Relaxed crystal structures

K2Ag2SnSe4 (P2/c), relaxed in PBE:
{"group": "P2/c", "cell": {"a": 7.693, "b": 5.964, "c": 12.564, "beta": 113.79}, "sites": [["K", "2a", 0, 0, 0], ["K", "2e", 0, 0.4796, 0.25], ["Ag", "4g", 0.5003, 0.25, 0.0295], ["Sn", "2f", 0.5, 0.7509, 0.25], ["Se", "4g", 0.2677, 0.0304, 0.8122], ["Se", "4g", 0.2681, 0.471, 0.574]]}

KCaSb (P4/nmm), relaxed in PBE:
{"group": "P4/nmm", "origin": 1, "cell": {"a": 5.341, "c": 8.325}, "sites": [["Ca", "2a", 0, 0, 0], ["Sb", "2c", 0, 0.5, 0.2046], ["K", "2c", 0, 0.5, 0.633]]}

K3Sb (Fm-3m), relaxed in PBE:
{"group": "Fm-3m", "cell": {"a": 8.555}, "sites": [["Sb", "4a", 0, 0, 0], ["K", "4b", 0.5, 0.5, 0.5], ["K", "8c", 0.25, 0.25, 0.25]]}
